Relaxed structures: amorphous Ti90Te10 oxide

A learned potential made each cell by melting and quenching, and DFT then relaxed it at 0 K.

A cell of the glass, with its volume free (O66Te3Ti30), relaxed in r2SCAN+rVV10:
99
Lattice="10.5572 0 0 0 10.5572 0 0 0 10.5572" pbc="T T T"
Ti 2.625 10.289 0.328
O 8.321 1.999 0.365
O 1.292 4.257 0.604
O 8.931 9.026 0.618
Te 2.008 6.013 0.774
O 4.338 10.396 0.754
Ti 8.993 0.319 0.937
Ti 5.671 8.882 0.951
O 2.06 1.362 1.138
O 6.964 10.425 1.231
Ti 8.336 3.916 1.341
Ti 8.542 7.299 1.393
O 0.524 6.923 1.497
O 4.186 7.886 1.559
O 6.547 3.804 1.727
O 6.866 7.7 1.78
O 1.704 9.533 1.761
O 8.685 5.566 1.928
Te 5.866 1.189 2.135
O 10.088 0.597 2.328
O 9.712 3.146 2.388
O 2.705 5.794 2.5
Ti 1.312 0.63 2.794
O 9.322 8.044 3.011
Ti 0.76 8.125 3.083
Ti 3.926 7.165 3.151
O 7.372 1.524 3.253
O 5.319 10.368 3.333
O 5.174 5.795 3.395
O 1.575 2.483 3.478
O 4.686 2.857 3.491
Ti 5.954 4.215 3.52
Te 0.381 3.929 3.576
O 2.614 8.273 3.915
O 7.755 4.043 4.085
O 0.657 9.722 4.174
O 2.731 0.473 4.254
O 0.696 6.818 4.271
O 5.048 8.012 4.544
Ti 8.435 7.604 4.619
Ti 8.413 2.082 4.689
Ti 3.672 2.032 4.802
O 7.365 9.071 4.939
O 10.006 3.127 5.027
O 7.086 6.468 5.077
Ti 5.582 9.776 5.133
Ti 2.15 9.494 5.329
O 9.276 5.762 5.369
O 8.891 0.558 5.492
O 5.116 1.251 5.631
O 5.824 4.582 5.584
O 3.501 5.921 5.658
Ti 5.262 6.456 5.65
Ti 7.709 4.707 5.864
O 2.988 3.132 5.976
Ti 0.228 6.566 6.05
O 9.457 8.208 5.963
O 7.393 2.666 6.107
O 3.985 9.53 6.246
O 1.071 4.891 6.314
O 1.554 7.997 6.493
Ti 8.434 9.751 6.655
O 0.392 1.689 6.762
O 6.531 10.24 6.798
Ti 2.972 4.784 6.981
O 1.944 10.514 7.013
Ti 6.317 1.494 7.308
Ti 0.352 3.355 7.285
O 5.439 7.318 7.271
O 9.143 3.937 7.591
O 7.604 5.879 7.653
O 4.538 4.379 7.85
O 10.087 9.781 7.752
Ti 3.565 10.386 7.886
O 10.453 6.526 7.997
O 8.085 1.045 8.109
O 7.986 8.586 8.239
Ti 0.527 0.686 8.291
O 4.793 1.111 8.276
Ti 1.839 7.747 8.321
O 1.932 3.612 8.402
O 2.631 6.206 8.364
Ti 9.026 5.611 8.717
Ti 6.543 7.261 8.662
O 6.656 2.98 8.768
O 10.477 2.399 9.057
Ti 8.52 2.52 9.124
O 3.084 9.075 9.113
O 2.225 0.931 9.295
Ti 5.324 4.14 9.387
Ti 9.54 8.788 9.391
O 5.912 5.793 9.73
O 0.702 8.222 9.697
O 5.841 8.545 9.82
O 10.089 0.123 10
O 8.655 6.937 10.002
Ti 2.157 2.85 10.103
O 8.708 4.314 10.094
O 3.818 3.387 10.332

A cell of the glass, with its volume free (O68Te4Ti30), relaxed in r2SCAN+rVV10:
102
Lattice="10.5712 0 0 0 10.5712 0 0 0 10.5712" pbc="T T T"
O 5.069 2.635 0.073
Ti 4.651 4.571 0.19
Te 9.024 4.664 0.232
O 5.414 6.414 0.207
Ti 1.662 4.139 0.392
Ti 4.882 8.381 0.444
O 9.155 8.453 0.535
O 9.691 0.541 0.735
O 7.082 4.008 0.677
O 3.071 5.531 0.706
Ti 0.248 9.288 0.755
O 1.233 7.717 1.014
O 6.689 9.186 1.024
Ti 2.971 0.74 1.307
O 7.335 1.566 1.305
O 4.529 10.225 1.272
O 1.574 10.333 1.603
O 2.605 2.706 1.725
O 1.115 5.058 1.974
Ti 2.29 6.706 1.958
Ti 6.232 0.119 2.141
O 10.349 2.772 2.066
O 4.852 4.151 2.113
O 3.964 7.708 2.105
Ti 8.241 8.31 2.066
Ti 6.67 3.178 2.322
O 9.062 6.524 2.334
Ti 9.098 1.375 2.428
O 5.444 1.82 2.81
O 6.693 7.359 2.767
O 8.042 10.16 2.862
O 9.986 8.601 3.034
Ti 3.883 2.946 3.14
Ti 0.748 3.609 3.319
O 3.186 1.067 3.426
O 8.103 2.592 3.436
O 6.929 4.72 3.437
Ti 5.238 7.719 3.59
O 10.148 0.637 3.664
O 5.64 9.689 3.686
Ti 10.07 6.659 3.766
O 1.702 6.884 3.818
O 2.621 4.154 3.937
O 10.145 4.767 4.073
O 4.504 6.134 4.403
Ti 9.564 9.715 4.516
O 2.272 9.532 4.672
O 0.883 2.508 4.842
Te 7.995 4.456 4.931
O 8.448 6.38 4.929
O 4.459 2.552 5.108
Ti 2.873 5.478 5.194
Te 3.06 0.651 5.269
O 7.122 0.959 5.417
O 10.391 7.987 5.37
O 8.087 8.999 5.356
Ti 1.724 8.041 5.503
O 5.777 7.956 5.463
Ti 6.329 9.851 5.514
O 6.304 4.719 6.037
O 4.549 10.368 5.999
O 10.356 0.083 6.119
O 1.325 5.87 6.105
O 3.319 7.335 6.181
Ti 5.31 6.396 6.304
Ti 0.239 2.079 6.457
O 9.103 2.533 6.568
O 3.875 4.766 6.554
Ti 4.953 3.237 6.699
Ti 8.722 7.321 6.658
Ti 7.749 1.329 7.069
O 9.619 5.854 7.326
O 7.089 6.827 7.349
O 1.68 8.832 7.318
O 6.931 10.071 7.443
O 1.052 3.509 7.497
O 3.768 2.219 7.614
O 6.529 2.468 7.783
Ti 0.682 5.266 7.803
O 9.398 8.567 7.841
Ti 0.155 9.818 7.788
O 0.975 1.124 8.046
O 4.711 6.713 8.047
Ti 3.062 7.658 8.216
O 9.031 0.634 8.431
O 1.953 6.407 8.626
Ti 2.454 2.152 8.883
O 5.732 4.548 9.117
Ti 6.371 6.281 9.141
Te 7.462 9.645 9.285
O 6.061 8.336 9.368
O 6.445 0.62 9.688
O 3.04 3.814 9.71
O 8.145 5.89 9.69
O 0.489 9.879 9.65
Ti 10.118 1.415 9.785
O 8.825 2.934 9.801
O 3.533 8.455 9.843
Ti 6.622 2.455 9.905
O 0.253 4.931 9.852
O 2.999 0.935 10.045
O 0.939 2.508 10.213

A cell of the glass, with its volume free (O66Te3Ti30), relaxed in r2SCAN+rVV10:
99
Lattice="10.4462 0 0 0 10.4462 0 0 0 10.4462" pbc="T T T"
O 10.321 1.896 0.089
Te 5.49 7.992 0.248
O 8.46 6.235 0.444
O 0.215 7.649 0.465
Ti 2.084 7.659 0.533
O 4.664 9.812 0.618
Ti 5.37 1.279 0.895
O 6.282 2.915 1.021
Ti 2.378 4.592 0.985
Ti 7.814 4.563 1.134
O 3.959 7.533 1.206
O 6.174 5.658 1.427
O 9.544 4.053 1.456
O 8.518 1.475 1.698
Ti 9.219 7.38 1.739
O 3.885 4.087 1.818
O 7.779 8.471 1.918
Ti 10.329 2.483 1.975
O 1.636 3.195 2.053
O 1.799 6.037 2.098
O 2.144 8.898 2.07
O 3.827 1.238 2.227
O 0.657 0.706 2.411
Ti 3.794 9.622 2.449
O 6.294 0.418 2.572
Ti 5.514 4.777 2.836
O 7.405 4.03 2.98
Ti 3.202 2.709 3.208
O 10.176 8.416 3.206
O 8.954 6.284 3.25
O 5.152 8.648 3.258
Ti 7.034 9.312 3.335
O 4.242 6.049 3.395
Ti 1.012 9.831 3.411
Te 7.79 1.698 3.468
O 9.596 2.438 3.69
Ti 2.427 6.134 3.865
O 4.832 3.249 4.022
O 8.425 10.406 4.027
O 2.934 10.056 4.061
O 6.369 5.716 4.349
O 2.198 4.478 4.389
Ti 8.164 4.9 4.554
Ti 5.26 7.227 4.627
O 2.173 2.088 4.699
Ti 9.718 7.352 4.766
O 6.938 8.268 4.864
O 9.974 4.559 4.978
O 3.377 7.443 5.025
O 1.041 6.999 5.098
O 0.687 10.281 5.215
O 7.358 3.401 5.543
Ti 0.81 3.457 5.513
Ti 2.933 0.64 5.733
O 4.577 1.322 5.771
O 8.434 6.322 5.783
Ti 5.494 3.025 5.923
O 9.145 8.635 5.957
Ti 9.637 0.014 6.266
O 10.036 2.051 6.32
O 7.772 0.754 6.465
O 5.516 7.267 6.476
O 4.879 4.48 6.602
Ti 2.282 7.623 6.564
Ti 7.434 7.667 6.831
O 2.855 9.332 6.875
Ti 8.397 2.606 7.09
O 1.372 4.128 7.071
O 3.147 6.252 7.419
O 2.465 1.223 7.454
O 8.797 4.243 7.612
O 6.276 2.488 7.778
O 0.937 7.177 7.811
O 10.408 9.941 7.844
Ti 5.008 6.013 7.876
O 7.112 9.14 7.866
Ti 6.674 0.417 8.111
O 6.925 6.183 8.054
O 4.866 0.026 8.293
O 8.967 7.446 8.418
Ti 1.529 5.435 8.456
Ti 3.122 10.234 8.596
O 8.541 1.51 8.651
Ti 8.596 5.566 8.908
Te 1.102 2.106 9.026
Ti 10.313 8.499 9.017
O 4.734 7.59 9.054
O 10.386 5.288 9.238
O 4.879 4.778 9.279
Ti 5.809 3.306 9.508
O 2.117 8.754 9.535
O 2.011 3.646 9.717
O 7.58 4.125 9.79
O 2.182 0.842 9.88
O 4.53 2.064 9.965
O 6.778 0.577 10.099
O 2.412 6.004 10.09
O 9.303 9.632 10.181
Ti 8.673 0.809 10.346

A cell of the glass, with its volume free (O66Te3Ti30), relaxed in r2SCAN+rVV10:
99
Lattice="10.4343 0 0 0 10.4343 0 0 0 10.4343" pbc="T T T"
O 6.117 7.722 0.043
O 8.033 1.278 0.147
Ti 9.28 7.319 0.118
Ti 8.485 3.175 0.335
O 2.242 3.371 0.329
Ti 4.329 7.105 0.329
O 2.391 7.858 0.25
Ti 4.025 4.165 0.521
O 6.62 3.217 0.556
O 8.368 9.069 0.553
O 0.089 5.786 0.721
O 2.183 0.982 0.966
O 10.078 2.153 0.966
O 5.287 5.486 1.004
Ti 9.354 0.122 1.072
Ti 6.232 9.282 1.055
Ti 2.482 9.455 1.22
O 5.542 0.682 1.38
O 4.391 8.74 1.432
O 2.868 5.735 1.457
O 0.523 9.44 1.728
Ti 1.189 2.545 1.775
O 8.409 4.309 1.822
O 4.541 3.248 1.959
O 9.051 7.093 2.039
Ti 6.386 4.24 2.329
O 0.795 4.114 2.596
Ti 9.936 5.329 2.597
O 8.681 0.32 2.743
O 6.688 8.765 2.804
O 2.464 8.339 2.94
O 3.352 0.148 3.044
Ti 5.056 1.651 2.993
O 6.837 5.982 2.99
O 6.695 2.407 3.123
Ti 2.644 6.357 3.157
O 1.082 1.642 3.38
O 0.816 6.613 3.367
Ti 7.832 7.482 3.414
Ti 0.489 8.54 3.398
O 4.452 7.106 3.729
Ti 4.369 9.07 3.795
O 5.395 4.389 4
O 5.692 0.234 4.113
O 3.654 2.326 4.116
O 9.054 5.206 4.237
Ti 7.543 0.626 4.263
O 2.802 5.047 4.329
O 9.374 8.038 4.365
Te 2.266 0.878 4.601
Ti 5.675 6.065 4.63
O 0.954 9.768 4.569
O 7.103 7.199 5.211
O 3.723 9.207 5.338
Ti 3.648 3.824 5.372
O 8 9.793 5.417
O 7.891 1.929 5.513
O 1.976 2.923 5.817
Ti 9.266 4.897 5.975
O 5.145 2.85 6.123
O 4.612 5.611 6.083
O 0.692 5.314 6.211
Ti 8.628 8.23 6.238
O 7.529 4.322 6.678
O 9.847 3.257 6.808
O 10.421 8.359 6.772
O 8.937 6.325 7.111
Ti 8.025 2.492 7.177
Ti 1.225 3.758 7.264
O 2.513 6.917 7.411
O 5.341 9.612 7.396
O 3.269 4.093 7.479
Ti 0.719 6.796 7.46
Ti 4.806 2.837 7.809
Ti 4.255 6.031 7.844
O 6.15 6.751 7.83
O 3.591 1.224 7.906
O 7.945 8.725 7.892
Te 3.522 9.601 7.881
O 8.922 1.048 7.979
Te 0.2 0.397 8.06
O 6.479 2.004 8.308
Ti 7.315 5.323 8.292
O 5.583 4.535 8.526
O 1.158 2.087 8.574
Ti 6.32 8.541 8.586
O 1.028 5.084 8.678
O 4.297 7.898 8.879
O 8.403 3.816 9.078
O 0.299 7.403 9.307
O 3.481 5.662 9.623
Ti 2.708 1.67 9.74
O 8.113 6.351 9.729
O 6.212 10.094 9.738
O 3.202 10.173 9.762
O 0.117 10.273 9.798
O 4.399 2.515 9.882
Ti 1.546 6.116 10.147
Ti 6.232 1.491 10.166

A cell of the glass, with its volume free (O68Te4Ti30), relaxed in r2SCAN+rVV10:
102
Lattice="10.8233 0 0 0 10.8233 0 0 0 10.8233" pbc="T T T"
O 2.222 8.964 0.196
O 10.694 9.934 0.25
O 2.236 0.709 0.395
O 4.669 10.324 0.366
Ti 2.266 2.71 0.601
O 6.793 7.36 0.596
O 6.97 3.64 0.8
Ti 5.001 7.007 0.95
O 9.322 4.883 1.078
O 5.063 5.275 1.136
O 0.47 2.657 1.151
Ti 5.276 3.463 1.486
O 6.101 1.561 1.6
Ti 1.278 10.127 1.554
O 7.7 10.172 1.559
O 2.695 4.107 1.864
O 3.18 7.021 1.936
Ti 4.552 0.326 2.03
Ti 7.333 8.463 1.962
O 8.84 1.832 2.148
O 3.684 1.972 2.144
O 0.425 5.653 2.54
O 5.438 8.305 2.456
O 0.252 0.444 2.641
Ti 7.382 0.855 2.602
O 8.876 7.524 2.574
O 3.051 10.207 2.587
O 1.171 8.716 2.716
Ti 10.463 2.458 2.811
Ti 2.129 5.658 2.795
Ti 9.372 5.677 2.931
O 7.459 5.372 3.108
Ti 2.905 8.378 3.183
O 5.21 3.762 3.347
O 5.601 0.137 3.588
Ti 3.05 2.964 3.694
O 1.365 2.432 3.752
O 9.56 3.83 3.839
O 7.346 8.983 3.928
O 2.673 4.68 4.334
Ti 6.179 5.104 4.277
O 4.913 6.563 4.267
O 7.269 1.792 4.4
O 2.26 7.048 4.382
O 10.026 9.509 4.457
Te 0.376 0.126 4.643
O 9.89 1.485 4.616
O 9.741 6.43 4.634
Ti 8.922 8.035 4.556
Ti 5.783 8.174 4.554
O 3.999 8.976 4.702
O 3.928 1.965 4.956
Ti 5.516 1.247 5.222
Ti 8.526 2.901 5.175
O 7.219 6.892 5.294
O 7.227 4.254 5.638
Ti 3.264 6.004 5.641
O 4.721 4.806 5.865
O 5.848 8.559 6.448
O 2.363 10.436 6.448
O 8.746 8.545 6.48
Ti 3.748 9.363 6.496
O 5.012 10.817 6.472
O 6.088 2.293 6.741
O 10.712 0.081 6.785
O 7.602 0.081 7.036
O 1.69 2.367 7.045
O 8.781 2.56 6.95
O 2.232 5.319 6.959
O 3.616 7.453 6.991
Ti 7.453 7.262 7.123
Ti 5.782 4.139 7.15
Ti 9.294 10.052 7.522
Te 10.737 6.315 7.669
Ti 1.562 0.711 7.802
O 6.066 6.05 7.806
O 8.844 6.26 7.94
Ti 6.157 10.122 7.886
O 4.068 3.611 8.03
Ti 1.932 3.84 8.042
O 0.116 4.514 8.123
Ti 7.632 1.908 8.193
Ti 4.947 7.514 8.415
O 4.352 9.403 8.49
O 6.775 8.451 8.594
O 9.976 8.966 8.738
O 3.279 1.023 8.814
O 6.526 3.376 8.834
O 1.686 9.803 8.791
O 6.054 0.833 8.965
O 8.758 0.465 9.063
Ti 4.718 2.247 9.079
O 0.409 1.343 9.199
O 0.595 6.894 9.352
O 8.837 2.84 9.787
Ti 0.663 8.738 9.817
O 2.03 3.556 9.871
O 4.353 7.134 10.016
Ti 3.221 10.287 10.086
Te 9.888 1.165 10.475
Te 8.141 4.547 10.514
O 4.341 2.79 10.74

A cell of the glass, with its volume free (O66Te3Ti30), relaxed in r2SCAN+rVV10:
99
Lattice="10.4716 0 0 0 10.4716 0 0 0 10.4716" pbc="T T T"
Ti 2.859 0.559 0.045
O 5.909 3.179 0
Ti 6.508 5.139 0.011
O 3.641 9.204 0.048
O 2.297 6.987 0.157
O 6.107 0.325 0.3
O 7.833 6.608 0.344
O 9.776 8.2 0.39
Ti 9.953 10.059 0.529
O 9.698 4.493 0.744
Ti 9.457 6.383 1.143
O 6.022 8.51 1.219
O 10.173 1.636 1.421
O 7.619 2.168 1.557
O 6.99 4.619 1.81
O 8.279 9.957 1.797
Ti 9.194 3.073 1.871
Te 2.253 7.871 1.922
O 2.75 0.572 1.999
Ti 5.801 3.005 2.115
O 4.135 3.865 2.071
O 0.713 6.716 2.192
Ti 6.379 10.095 2.169
O 0.247 9.815 2.337
O 5.335 1.233 2.555
O 1.5 2.997 2.636
Ti 1.041 1.078 2.762
O 3.548 6.85 2.799
O 8.842 6.31 2.865
O 4.732 9.329 3.238
Te 2.867 3.963 3.5
Ti 9.112 9.96 3.485
O 9.053 3.568 3.6
Ti 7.279 5.252 3.612
Ti 3.734 0.441 3.782
O 5.932 6.378 3.805
O 6.267 3.544 3.912
O 7.235 10.194 3.912
O 1.544 8.069 4.049
O 9.953 0.947 4.145
Ti 10.468 7.009 4.062
O 1.93 0.79 4.326
O 3.755 2.474 4.257
Ti 4.707 7.695 4.279
O 0.51 5.309 4.496
O 9.25 8.405 4.479
O 4.978 0.802 5.198
Ti 9.881 4.126 5.192
O 8.224 5.374 5.248
O 3.336 9.574 5.343
O 5.969 8.342 5.441
Ti 5.424 2.748 5.538
O 0.745 2.983 5.516
O 4.324 4.36 5.731
O 3.502 6.965 5.738
Ti 6.656 10.383 5.682
O 7.184 1.663 5.881
Ti 1.965 8.354 5.898
Ti 0.651 1.187 5.967
O 0.389 7.228 6.1
O 0.543 9.694 6.06
Ti 9.609 8.604 6.596
O 7.961 9.536 6.621
O 6.646 3.744 6.739
Ti 4.128 5.617 6.918
Ti 3.793 0.311 6.954
O 2.13 1.068 6.999
O 9.561 1.452 6.986
O 5.846 6.268 7.041
O 4.555 2.086 7.118
Ti 7.545 5.311 7.082
O 9.24 4.118 7.193
O 5.556 9.884 7.227
O 8.199 7.162 7.331
Ti 6.367 8.172 7.342
Ti 8.117 2.416 7.434
O 2.53 8.892 7.695
O 4.054 4.083 8.45
O 2.829 6.164 8.373
O 9.944 8.751 8.366
O 6.667 1.681 8.532
O 4.86 7.948 8.657
O 4.063 0.512 8.908
O 7.485 5.017 8.905
Ti 4.759 2.328 8.995
O 1.2 4.042 9.08
Ti 3.103 7.98 9.117
O 7.147 8.616 9.106
Ti 9.93 4.337 9.153
Ti 8.792 7.639 9.21
O 9.935 6.141 9.311
O 8.787 2.777 9.354
O 8.736 0.267 9.874
Te 2.939 4.845 9.858
Ti 5.608 9.137 10.107
O 1.181 0.065 10.249
Ti 7.544 1.589 10.158
O 3.326 2.348 10.26
O 4.895 5.767 10.308
